Relaxed structures: amorphous SiO2/HfO2 with an oxide layer of 75% W and 25% Mg

Each slab has the added oxide between SiO2 below and HfO2 above. Learned potentials melted, quenched and relaxed it. DFT then relaxed only its middle, for up to 12 steps.

A slab (Hf24Mg2O116Si24W6), relaxed in r2SCAN:
172
Lattice="10.5 0 0 0 10.5 0 0 0 30" pbc="T T F"
O 1.498 8.148 5.146
O 9.318 9.075 5.248
O 4.139 8.991 5.276
O 6.758 9.815 5.516
O 3.448 6.298 5.566
Si 2.994 7.885 5.749
Si 0.307 8.926 5.937
O 0.81 10.486 6.041
Si 5.265 9.789 6.202
Si 8.231 9.89 6.174
O 5.073 0.924 6.377
O 8.931 0.849 6.566
O 4.364 3.748 6.607
O 0.397 2.699 6.819
Si 3.603 5.219 6.827
Si 0.012 1.104 6.929
Si 4.455 2.186 7.214
O 2.082 4.79 7.258
O 2.952 1.601 7.412
O 2.825 8.132 7.357
O 10.45 8.149 7.356
O 5.263 8.869 7.58
O 8.076 9.159 7.607
Si 1.056 3.74 7.927
O 4.382 6.175 7.935
O 8.307 6.559 8.027
Si 4.171 7.804 8.215
Si 9.045 8.014 8.185
O 0.596 0.721 8.427
O 5.297 2.321 8.613
Si 2.056 1.378 8.745
O 6.665 4.502 8.728
O 10.365 4.466 8.734
O 1.746 2.926 9.132
Si 7.533 5.782 9.221
Si 5.684 3.559 9.571
O 9.454 8.081 9.716
O 3.842 8.027 9.781
O 2.975 0.847 9.948
O 4.343 4.369 9.963
O 6.584 6.863 10.015
Si 9.822 4.235 10.294
O 8.545 5.211 10.34
O 9.183 0.06 10.477
O 9.421 2.703 10.688
O 6.335 3.191 10.987
Si 9.309 9.036 10.991
Si 3.679 7.591 11.332
Si 3.634 4.455 11.4
O 3.153 6.037 11.447
Si 8.985 1.324 11.473
Si 3.177 1.463 11.47
O 2.779 3.063 11.547
O 0.247 4.852 11.535
Si 6.711 7.393 11.548
O 7.918 8.473 11.698
O 0.237 8.963 11.74
O 7.425 1.134 11.842
O 4.74 1.333 11.912
O 5.184 7.943 11.993
Si 6.177 2.085 12.176
O 2.154 0.522 12.266
O 2.737 8.518 12.254
O 6.84 6.134 12.543
Si 1.508 9.555 12.583
O 9.871 1.103 12.8
O 4.58 4.378 12.756
W 0.179 5.265 13.376
O 6.445 2.591 13.69
O 9.026 6.056 13.691
O 0.985 6.72 13.756
O 2.025 4.484 13.893
Si 7.435 6.291 14.057
O 0.907 9.779 14.055
Si 10.027 0.194 14.175
Mg 4.98 8.266 14.175
O 10.16 3.763 14.332
W 3.722 4.909 14.33
O 8.791 9.743 14.425
O 3.958 6.646 14.467
O 6.913 7.781 14.517
O 4.225 1.712 14.755
O 6.917 5.29 15.167
O 4.255 9.608 15.324
O 6.694 0.342 15.356
O 10.385 1.262 15.356
W 5.817 1.889 15.39
O 4.331 4.147 15.734
Hf 7.655 9.033 16.054
W 10.337 3.069 16.177
O 1.413 3.611 16.431
O 6.727 3.059 16.586
O 9.203 4.369 16.707
O 2.388 0.327 16.988
O 9.317 9.386 16.982
W 3.973 10.083 17.027
Mg 0.363 0.138 17.203
O 5.068 1.262 17.211
Hf 7.32 5.164 17.154
O 7.994 7.058 17.244
O 3.237 8.322 17.328
O 5.96 9.028 17.299
O 0.725 7.141 17.585
O 10.039 1.944 17.682
O 2.891 5.454 18.226
O 5.557 4.719 18.403
W 2.354 7.091 18.415
Hf 6.038 2.673 18.625
Hf 9.598 8.078 18.604
O 0.5 9.557 18.881
O 7.931 4.204 18.98
O 4.304 10.001 18.985
O 0.544 4.034 19.16
Hf 5.827 8.539 19.321
O 7.863 9.086 19.264
O 7.554 1.607 19.371
Hf 9.493 2.887 19.44
O 4.133 7.257 19.549
O 4.762 2.232 19.957
O 9.446 6.528 19.957
O 1.563 7.111 20.06
Hf 4.539 5.342 20.176
O 6.448 6.79 20.178
O 2.186 1.371 20.265
Hf 8.039 0.059 20.639
O 9.767 1.324 20.614
Hf 0.819 5.293 20.595
Hf 0.885 10.445 20.649
Hf 3.917 0.577 20.672
Hf 7.829 5.476 20.679
O 2.729 4.66 20.982
O 6.046 9.779 20.988
O 6.109 4.351 21.094
O 9.507 4.185 21.17
O 9.597 9.361 21.18
O 2.603 9.508 21.188
O 0.845 0.228 22.766
O 4.33 0.22 22.761
O 7.85 0.222 22.766
O 0.846 5.477 22.761
O 4.346 5.473 22.764
O 7.828 5.476 22.766
O 4.339 2.944 22.948
O 7.834 2.95 22.954
O 0.84 2.954 22.964
O 0.845 8.2 22.953
O 4.343 8.196 22.955
O 7.846 8.2 22.963
Hf 2.593 4.067 23.245
Hf 6.085 4.069 23.249
Hf 9.587 4.065 23.246
Hf 2.594 9.318 23.247
Hf 6.093 9.311 23.245
Hf 9.596 9.319 23.253
Hf 0.841 1.481 24.35
Hf 4.337 1.48 24.342
Hf 7.837 1.483 24.344
Hf 0.845 6.733 24.344
Hf 4.342 6.73 24.348
Hf 7.841 6.729 24.35
O 2.589 0.189 24.722
O 6.087 0.189 24.709
O 9.595 0.191 24.724
O 2.594 5.44 24.716
O 6.087 5.437 24.727
O 9.59 5.44 24.712
O 2.594 2.632 24.773
O 6.084 2.63 24.773
O 9.583 2.63 24.772
O 2.592 7.882 24.774
O 6.091 7.88 24.775
O 9.597 7.88 24.776

A slab (Hf24Mg2O116Si24W6), relaxed in r2SCAN:
172
Lattice="10.5 0 0 0 10.5 0 0 0 30" pbc="T T F"
O 9.98 6.447 5.106
O 8.835 9.25 5.127
O 8.344 1.584 5.533
O 1.002 4.284 5.452
Si 9.176 7.733 5.744
O 8.813 4.104 5.847
O 4.013 0.08 5.908
O 3.7 4.014 5.87
Si 10.143 5.045 5.946
O 7.734 7.048 5.937
O 5.351 8.254 5.9
O 2.123 1.965 5.973
Si 8.335 0.041 6.056
O 6.27 3.27 6.118
Si 2.203 3.553 6.278
O 1.362 9.98 6.331
Si 7.845 2.907 6.369
O 6.756 10.362 6.395
O 5.545 5.747 6.488
Si 5.262 9.753 6.524
Si 2.582 0.539 6.56
Si 6.294 7.138 6.617
Si 5.084 4.227 6.686
O 10.095 8.07 7.041
O 9.394 0.018 7.311
Si 0.196 9.522 7.397
O 10.331 5.324 7.549
O 1.98 3.914 7.866
O 7.871 2.614 7.984
O 4.989 9.603 8.111
O 2.798 0.661 8.159
O 6.611 7.559 8.165
O 4.756 4.007 8.255
Si 0.583 4.335 8.595
O 10.26 2.956 8.768
O 0.914 9.46 8.845
Si 5.602 8.46 9.102
Si 8.822 2.509 9.3
Si 2.033 10.47 9.417
O 4.399 7.492 9.633
Si 4.515 4 9.803
O 0.831 5.013 10.045
O 9.105 1.114 10.105
O 4.152 2.455 10.174
O 3.369 5.019 10.18
O 2.963 9.511 10.292
O 1.275 0.981 10.402
O 8.264 3.574 10.389
O 6.164 9.17 10.477
O 5.834 4.507 10.618
Si 3.381 8.048 10.769
Si 2.068 5.452 10.991
O 2.154 7.081 11.108
Si 10.34 0.99 11.182
Si 6.974 3.621 11.326
O 6.366 2.107 11.507
Si 4.741 1.935 11.586
O 4.528 0.382 11.847
Si 5.447 9.542 11.903
O 10.423 2.353 12.037
O 4.273 8.357 12.146
O 9.425 5.824 12.205
O 10.194 10.209 12.183
O 2.22 4.883 12.495
O 4.163 2.975 12.659
O 7.178 3.997 12.908
O 6.399 9.659 13.184
O 8.307 1.434 13.462
Si 3.012 3.793 13.465
Si 0.288 2.568 13.6
O 9.864 7.877 13.743
O 1.869 2.742 13.821
W 9.574 5.83 13.921
O 9.967 3.91 14.047
O 1.71 9.18 13.988
W 0.009 9.538 13.964
W 7.251 2.565 14.135
Mg 3.518 8.444 14.134
O 0.109 1.176 14.431
O 5.821 1.485 14.43
O 8.021 5.878 14.635
Si 5.872 10.287 14.659
O 3.672 4.369 14.771
O 4.315 6.863 14.867
O 4.41 9.845 14.942
O 0.419 6.028 15.4
O 7.919 2.954 15.732
O 10.005 9.674 15.681
O 7.019 10.044 15.736
W 4.272 5.67 16.161
Mg 0.395 1.307 16.393
O 5.72 4.49 16.423
O 0.742 3.35 16.512
O 2.531 5.55 16.836
W 0.625 5.017 16.942
Hf 8.375 9.79 17.145
O 9.261 5.104 17.344
Hf 7.462 4.161 17.423
O 9.4 0.993 17.539
O 4.916 6.717 17.454
O 8.849 7.95 17.549
O 1.878 1.066 17.651
O 0.862 5.315 18.759
O 6.988 5.451 18.876
O 7.664 10.375 18.943
O 7.57 2.902 18.952
O 3.246 2.871 19.136
Hf 8.734 6.91 19.244
W 1.902 1.661 19.303
O 0.262 2.745 19.287
O 0.203 7.747 19.445
O 6.989 7.909 19.399
O 3.641 8.052 19.398
O 3.618 5.495 19.466
Hf 9.024 1.347 19.569
Hf 5.313 6.719 19.568
O 0.355 0.334 19.792
Hf 2.022 6.781 19.795
O 2.783 0.394 20.238
O 9.013 5.217 20.488
Hf 7.139 4.008 20.741
Hf 3.758 3.991 20.82
Hf 0.195 4.122 20.826
Hf 7.112 9.423 20.778
O 5.482 10.483 20.772
Hf 0.001 9.202 20.876
Hf 3.883 9.39 20.897
O 5.561 5.286 20.987
O 8.821 0.011 21.146
O 5.44 2.842 21.224
O 8.899 2.753 21.245
O 1.752 5.399 21.198
O 8.851 7.951 21.174
O 1.897 2.763 21.271
O 5.387 7.946 21.324
O 1.892 8.249 21.311
O 0.146 3.909 22.926
O 3.644 3.908 22.929
O 7.149 3.912 22.931
O 0.151 9.158 22.938
O 3.66 9.162 22.936
O 7.155 9.163 22.941
O 0.151 1.384 23.12
O 3.651 1.385 23.126
O 7.151 1.389 23.133
O 0.151 6.637 23.124
O 3.651 6.638 23.124
O 7.15 6.639 23.131
Hf 1.9 2.503 23.41
Hf 5.4 2.503 23.417
Hf 8.902 2.504 23.414
Hf 1.901 7.754 23.419
Hf 5.402 7.755 23.423
Hf 8.902 7.757 23.424
Hf 0.148 5.167 24.509
Hf 3.647 5.168 24.51
Hf 7.149 5.169 24.515
Hf 0.153 10.422 24.516
Hf 3.652 10.42 24.518
Hf 7.152 10.421 24.522
O 1.899 1.071 24.942
O 5.399 1.071 24.947
O 8.906 1.072 24.944
O 1.897 3.878 24.879
O 5.398 3.878 24.884
O 8.9 3.879 24.883
O 1.899 6.318 24.94
O 5.396 6.317 24.946
O 8.901 6.319 24.944
O 1.904 9.129 24.888
O 5.403 9.131 24.893
O 8.903 9.13 24.896

A slab (Hf24Mg2O116Si24W6), relaxed in r2SCAN:
172
Lattice="10.5 0 0 0 10.5 0 0 0 30" pbc="T T F"
O 6.786 10.088 5.19
O 1.712 0.873 5.318
O 9.535 0.22 5.395
O 4.285 0.281 5.383
O 4.627 8.132 5.449
O 7.779 2.079 5.749
O 3.583 2.873 5.742
O 4.343 5.45 5.697
O 2.183 6.984 5.765
Si 5.308 9.598 5.801
Si 8.001 0.454 5.928
Si 3.167 1.306 5.951
Si 0.483 0.132 6.13
O 9.868 6.897 6.074
Si 3.774 6.914 6.161
O 8.024 4.979 6.341
O 0.832 9.074 6.403
Si 4.42 4.039 6.525
Si 0.841 7.464 6.552
Si 7.532 3.424 6.673
O 5.934 3.531 6.731
Si 8.569 6.41 6.963
O 7.524 7.674 7.205
O 5.565 9.463 7.397
O 7.997 10.326 7.457
O 0.487 0.898 7.577
O 3.092 1.121 7.556
O 3.866 6.94 7.805
O 8.294 2.97 8.024
O 3.903 4.361 8.039
Si 7.041 9.083 7.959
O 1.005 6.893 8.076
Si 1.804 0.98 8.521
O 9.058 6.115 8.474
Si 3.947 5.738 8.912
Si 0.003 6.278 9.195
O 1.626 9.973 9.267
Si 9.2 3.525 9.377
O 10.489 4.635 9.521
O 6.773 8.994 9.542
O 2.201 2.04 9.663
O 5.327 5.879 9.797
O 9.953 2.2 9.97
O 2.736 5.642 10.002
O 4.936 1.58 10.06
O 0.131 7.571 10.215
O 7.737 1.145 10.396
O 8.024 4.019 10.383
Si 0.724 9.128 10.374
O 9.896 10.054 10.586
Si 3.462 1.993 10.691
O 4.168 9.051 10.741
Si 5.796 9.039 10.84
Si 9.293 1.02 10.875
Si 6.252 1.33 11.011
O 3.542 3.468 11.32
Si 5.546 6.189 11.386
Si 2.968 4.975 11.498
O 6.16 7.664 11.609
O 1.713 9.059 11.659
O 6.082 10.371 11.717
O 3.144 0.828 11.779
O 6.272 2.663 11.921
Si 7.38 3.847 11.857
Si 3.17 9.706 11.893
O 4.161 5.892 12.142
O 6.703 5.321 12.158
O 1.686 5.019 12.421
O 9.545 1.305 12.475
O 8.423 3.578 12.986
O 3.717 9.363 13.401
O 8.83 7.842 13.684
Mg 7.405 6.536 13.82
W 9.707 2.464 13.985
O 10.438 4.115 14.08
Si 1.408 4.896 14.052
O 5.781 7.568 14.231
O 0.514 9.511 14.244
O 6.276 10.285 14.397
O 0.685 1.763 14.706
O 2.414 3.793 14.693
O 1.127 6.306 14.678
W 5.086 9.105 14.659
W 9.703 8.726 14.981
O 7.173 5.119 15.172
O 8.589 2.208 15.355
O 8.774 9.999 15.908
Hf 2.04 2.547 16.235
O 7.773 7.491 16.206
O 2.291 8.433 16.44
Mg 1.34 6.63 16.544
O 4.906 9.117 16.485
O 3.044 5.719 16.589
O 10.284 7.891 16.557
O 3.332 0.669 16.664
O 4.223 3.328 16.68
W 7.274 5.791 16.805
O 5.439 6.438 16.93
O 0.883 3.889 16.957
Hf 8.544 1.319 17.227
O 8.929 5.259 17.317
O 0.08 1.322 17.375
W 4.363 5.019 17.444
W 3.271 9.339 17.535
O 6.636 1.785 17.812
Hf 8.767 8.329 17.876
Hf 4.654 1.665 18.025
O 6.399 4.471 17.994
O 2.686 2.356 18.439
O 8.189 10.15 18.447
Hf 10.306 4.381 18.548
O 1.026 6.135 18.454
O 7.461 7.002 18.619
O 8.778 2.876 18.685
O 1.958 10.11 18.759
O 3.605 8.22 18.882
O 4.531 0.004 19.102
O 3.759 4.966 19.109
Hf 0.862 1.29 19.212
Hf 6.95 3.16 19.684
O 9.668 8.022 19.679
O 4.928 2.756 19.762
O 0.867 3.213 19.805
Hf 2.911 3.402 20.303
O 9.789 5.514 20.278
Hf 0.955 6.72 20.285
O 10.078 0.447 20.366
Hf 8.114 6.639 20.48
Hf 3.179 9.912 20.477
Hf 8.297 10.26 20.529
O 7.246 1.423 20.819
O 7.123 4.87 20.788
O 2.36 1.286 20.851
O 2.006 5.109 20.99
O 1.889 8.441 20.957
O 7.328 8.486 20.982
O 3.268 3.187 22.6
O 8.519 3.183 22.596
O 3.268 6.686 22.599
O 8.518 6.682 22.597
O 3.268 10.184 22.599
O 8.517 10.182 22.597
O 0.74 3.183 22.795
O 5.99 3.183 22.794
O 0.74 6.685 22.794
O 5.989 6.683 22.792
O 0.74 10.185 22.795
O 5.989 10.183 22.792
Hf 1.852 1.434 23.083
Hf 7.102 1.433 23.079
Hf 1.853 4.936 23.083
Hf 7.103 4.933 23.079
Hf 1.854 8.435 23.082
Hf 7.102 8.434 23.08
Hf 4.517 3.183 24.184
Hf 9.765 3.183 24.183
Hf 4.516 6.682 24.183
Hf 9.765 6.682 24.182
Hf 4.516 10.182 24.184
Hf 9.766 10.182 24.183
O 0.411 1.432 24.607
O 3.219 1.436 24.557
O 5.661 1.433 24.605
O 8.468 1.436 24.554
O 0.409 4.933 24.605
O 3.219 4.94 24.559
O 5.661 4.932 24.605
O 8.469 4.935 24.555
O 0.411 8.434 24.607
O 3.219 8.436 24.558
O 5.662 8.432 24.603
O 8.468 8.434 24.555

A slab (Hf24Mg2O116Si24W6), relaxed in r2SCAN:
172
Lattice="10.5 0 0 0 10.5 0 0 0 30" pbc="T T F"
O 10.209 9.089 5.285
O 5.078 9.391 5.35
O 7.659 10.104 5.275
O 9.969 1.146 5.372
O 5.818 1.536 5.39
O 4.571 6.675 5.466
O 2.568 8.235 5.485
O 1.618 2.688 5.635
O 4.926 4.071 5.837
Si 9.177 10.267 5.805
Si 6.171 0 5.851
O 2.42 5.132 5.876
Si 4.148 8.184 5.939
O 7.561 3.459 6.024
Si 1.2 8.951 5.999
O 1.77 10.483 6.011
Si 0.911 1.338 6.141
Si 6.017 2.934 6.229
Si 4.015 5.354 6.254
Si 1.333 4.062 6.47
O 10.188 4.301 6.477
Si 8.727 3.839 7.114
O 0.701 8.116 7.303
O 9.097 10.41 7.445
O 6.209 0.022 7.481
O 4.386 8.223 7.562
O 0.667 1.459 7.741
O 5.759 2.565 7.8
O 4.184 5.686 7.863
O 1.819 3.884 7.991
O 8.077 5.046 7.975
O 8.884 2.545 8.087
Si 9.695 1.157 8.331
Si 5.887 1.155 8.591
Si 4.749 7.035 8.622
O 6.361 6.863 8.832
Si 0.97 7.788 8.838
O 1.402 6.239 8.975
O 2.207 8.792 9.196
Si 7.269 5.591 9.263
O 4.508 0.916 9.392
Si 1.656 4.689 9.358
O 7.061 1.144 9.7
O 9.867 0.792 9.855
O 6.253 4.543 10.008
O 4.19 7.401 10.095
O 0.406 4.099 10.214
O 2.987 4.415 10.227
O 10.461 8.068 10.153
O 8.397 5.975 10.358
Si 3.077 8.489 10.524
Si 4.211 0.763 10.981
O 3.559 9.832 11.212
Si 7.017 1.247 11.327
O 3.251 1.978 11.435
Si 9.849 0.787 11.46
Si 3.177 3.594 11.618
Si 6.16 4.144 11.591
O 2.071 7.885 11.639
Si 0.523 8.466 11.671
O 5.596 0.67 11.82
O 7.015 2.789 11.773
Si 0.282 3.77 11.806
O 8.312 0.494 11.906
O 0.31 10.063 11.892
O 10.312 2.237 12.011
Si 8.432 5.802 11.962
O 4.64 4.066 12.135
O 1.793 3.924 12.444
O 9.707 4.85 12.403
O 7.003 5.21 12.452
O 8.499 7.26 12.646
O 0.239 7.858 13.168
W 9.175 7.463 14.44
Mg 1.823 7.673 14.45
O 2.705 9.513 14.441
O 8.866 1.342 14.584
O 3.533 3.292 14.84
O 8.102 6.104 14.953
O 8.402 8.864 15.092
O 0.141 7.141 15.477
O 3.054 6.837 15.739
O 7.295 3.216 15.911
O 1.614 1.426 16.116
W 8.226 1.618 16.127
W 2.771 10.136 16.09
O 5.172 5.377 16.211
O 6.755 0.514 16.302
O 4.034 1.074 16.306
W 2.806 2.871 16.315
Hf 7.172 5.11 16.439
O 1.06 9.561 16.512
O 1.591 4.187 16.563
O 6.184 7.743 16.612
W 4.496 6.965 16.828
O 3.925 8.944 16.75
O 9.047 0.078 17.146
O 9.726 2.362 17.113
O 8.987 4.97 17.218
Hf 7.525 9.203 17.334
Mg 0.421 7.815 17.416
O 8.843 7.639 17.567
O 3.906 3.074 17.841
Hf 0.374 0.704 17.998
Hf 5.315 1.363 18.003
Hf 0.075 3.976 17.973
O 2.48 0.069 18.282
O 2.182 7.933 18.406
O 5.86 9.951 18.394
O 7.058 2.242 18.508
O 6.848 5.577 18.516
O 0.377 5.967 18.546
O 4.407 6.562 18.556
O 1.354 2.474 18.692
Hf 8.708 6.232 18.94
O 0.237 9.319 18.959
O 7.96 9.156 19.433
W 2.385 9.237 19.613
O 9.368 4.084 19.67
O 9.563 0.998 19.783
O 4.444 1.405 19.766
Hf 3.049 2.826 19.897
O 4.075 9.037 20.094
Hf 8.066 2.463 20.18
O 4.167 4.361 20.214
Hf 5.638 5.605 20.229
Hf 6.079 9.453 20.34
Hf 0.823 6.035 20.493
O 9.592 7.237 20.473
Hf 9.619 9.556 20.514
O 1.602 0.086 20.74
O 6.931 4.134 20.828
O 1.635 4.215 20.794
O 6.482 7.489 20.772
O 7.082 0.658 20.901
O 1.771 7.713 20.882
O 0.256 2.36 22.476
O 5.506 2.362 22.48
O 0.261 5.863 22.479
O 5.509 5.86 22.479
O 0.259 9.364 22.479
O 5.509 9.363 22.48
O 2.784 2.362 22.678
O 8.035 2.361 22.675
O 2.788 5.86 22.677
O 8.037 5.861 22.674
O 2.787 9.362 22.677
O 8.036 9.361 22.683
Hf 1.673 0.61 22.962
Hf 6.924 0.611 22.965
Hf 1.674 4.111 22.963
Hf 6.923 4.111 22.962
Hf 1.676 7.611 22.962
Hf 6.925 7.611 22.964
Hf 4.259 2.361 24.067
Hf 9.511 2.36 24.063
Hf 4.261 5.859 24.066
Hf 9.51 5.86 24.064
Hf 4.261 9.361 24.066
Hf 9.513 9.36 24.067
O 0.309 0.612 24.436
O 5.557 0.613 24.438
O 0.306 4.11 24.434
O 5.556 4.11 24.436
O 0.308 7.612 24.435
O 5.558 7.609 24.437
O 3.116 0.611 24.489
O 8.367 0.613 24.491
O 3.115 4.111 24.491
O 8.365 4.111 24.487
O 3.117 7.612 24.488
O 8.367 7.608 24.49

A slab (Hf24Mg2O116Si24W6), relaxed in r2SCAN:
172
Lattice="10.5 0 0 0 10.5 0 0 0 31" pbc="T T F"
O 7.376 3.233 5.445
O 6.539 0.26 5.853
Si 7.037 1.801 6.23
O 9.09 5.178 6.345
O 6.461 5.6 6.399
Si 7.638 4.477 6.486
O 8.537 1.467 6.758
O 10.352 9.984 6.814
O 4.227 7.091 6.859
O 6.605 8.215 6.917
O 0.634 2.072 7.038
O 5.668 2.308 6.97
O 10.481 7.232 7.073
Si 6.073 9.755 7.069
Si 5.798 6.813 7.228
O 4.453 9.65 7.206
Si 9.944 0.983 7.344
O 2.06 8.692 7.34
O 3.15 3.108 7.435
O 0.946 4.693 7.447
Si 10.15 5.696 7.47
Si 0.469 8.68 7.59
Si 3.575 8.362 7.676
Si 1.544 3.213 7.776
O 7.687 3.846 7.984
Si 4.573 2.698 8.095
O 6.627 10.364 8.485
O 5.784 6.479 8.835
O 9.738 0.863 8.945
O 5.279 3.87 9.01
O 9.519 5.755 8.963
O 4.537 1.378 9.051
O 0.088 8.867 9.172
O 3.736 7.984 9.265
O 1.504 2.949 9.363
Si 6.876 3.673 9.368
Si 5.978 0.838 9.617
O 6.954 2.115 9.895
Si 0.076 10.339 9.934
Si 4.748 6.948 10.018
O 1.604 0.453 10.164
O 7.556 4.676 10.414
Si 9.016 5.408 10.494
Si 1.967 1.996 10.569
O 4.13 5.575 10.569
O 3.413 2.699 10.93
O 5.524 10.481 10.883
O 9.985 4.363 11.277
O 5.298 7.815 11.281
Si 3.584 4.293 11.386
O 9.898 10.227 11.393
O 8.906 6.665 11.495
O 7.559 9.05 11.477
O 2.055 4.783 11.595
O 1.019 2.333 11.847
Si 5.973 9.199 11.755
Si 0.785 3.915 12.089
Si 8.724 9.721 12.374
O 4.564 4.125 12.652
Si 8.683 6.933 13.107
O 8.033 0.445 13.207
O 5.729 9.728 13.289
O 9.242 8.508 13.35
O 5.768 1.927 13.607
O 0.922 4.155 13.694
O 7.28 6.58 13.713
Si 6.547 0.524 13.897
O 9.805 6.059 13.934
Si 4.812 3.204 13.954
O 1.719 7.053 14.111
O 3.318 2.536 14.379
O 2.274 10.365 14.558
O 9.973 2.221 14.752
W 0.86 5.582 14.854
O 5.212 4.148 15.155
Mg 6.808 5.508 15.294
Hf 1.399 8.646 15.33
O 6.667 0.418 15.497
O 7.891 3.791 15.544
W 2.775 1.256 15.561
O 2.544 5.179 15.718
W 9.326 3.002 16.126
O 10.474 4.489 16.133
O 0.318 7.021 16.199
O 10.367 9.421 16.434
O 8.258 6.522 16.494
O 4.096 0.873 16.609
O 1.412 1.598 16.644
O 5.449 6.01 16.694
O 2.676 8.521 16.652
O 8.806 1.092 16.832
Si 7.46 0.179 16.88
W 3.974 5.12 16.948
W 9.261 7.852 16.996
O 7.87 9.088 16.96
O 4.053 3.497 17.672
O 9.864 2.844 18.041
O 6.755 3.393 17.976
Hf 0.108 0.784 18.121
O 3.198 6.246 18.139
O 4.994 8.63 18.053
O 6.605 0.413 18.216
Mg 5.072 1.75 18.282
Hf 3.115 8.251 18.586
O 9.543 7.702 18.746
O 1.378 9.761 18.801
O 9.261 10.447 19.482
O 0.977 1.789 19.628
W 6.741 3.936 19.609
O 5.515 5.336 19.565
Hf 5.902 9.257 19.593
O 4.576 0.303 19.724
O 1.079 4.755 19.709
O 8.391 5.023 19.71
Hf 10.08 3.506 19.994
O 1.757 7.612 20.088
O 5.544 2.687 20.22
Hf 0.13 8.846 20.16
O 8.082 2.59 20.295
O 4.393 8.052 20.403
O 6.968 7.598 20.715
Hf 8.602 0.888 21.223
Hf 1.319 5.976 21.163
Hf 5.042 6.375 21.233
Hf 8.364 6.282 21.332
O 10.085 7.3 21.344
O 3.143 2.528 21.38
O 6.684 0.101 21.54
Hf 4.657 1.253 21.453
Hf 1.57 1.452 21.563
O 10.139 2.171 21.638
O 10.067 4.835 21.746
O 3.245 5.553 21.687
O 10.297 10.106 21.724
O 6.693 5.055 21.762
O 3.041 10.483 21.796
O 1.422 3.192 23.34
O 4.916 3.193 23.339
O 8.419 3.198 23.334
O 1.417 8.444 23.337
O 4.925 8.445 23.335
O 8.415 8.446 23.337
O 1.418 0.468 23.537
O 4.921 0.469 23.53
O 8.419 0.473 23.521
O 1.421 5.718 23.532
O 4.919 5.72 23.529
O 8.418 5.721 23.53
Hf 3.17 4.603 23.825
Hf 6.668 4.605 23.82
Hf 10.169 4.607 23.82
Hf 3.168 9.856 23.82
Hf 6.671 9.853 23.819
Hf 10.166 9.856 23.821
Hf 1.419 1.941 24.924
Hf 4.921 1.938 24.922
Hf 8.419 1.94 24.916
Hf 1.419 7.19 24.92
Hf 4.92 7.19 24.92
Hf 8.418 7.19 24.921
O 3.171 0.79 25.348
O 6.673 0.789 25.345
O 10.164 0.792 25.347
O 3.168 3.231 25.298
O 6.668 3.23 25.29
O 10.167 3.233 25.291
O 3.171 6.042 25.348
O 6.668 6.039 25.347
O 10.169 6.041 25.346
O 3.169 8.483 25.289
O 6.668 8.482 25.295
O 10.164 8.483 25.292
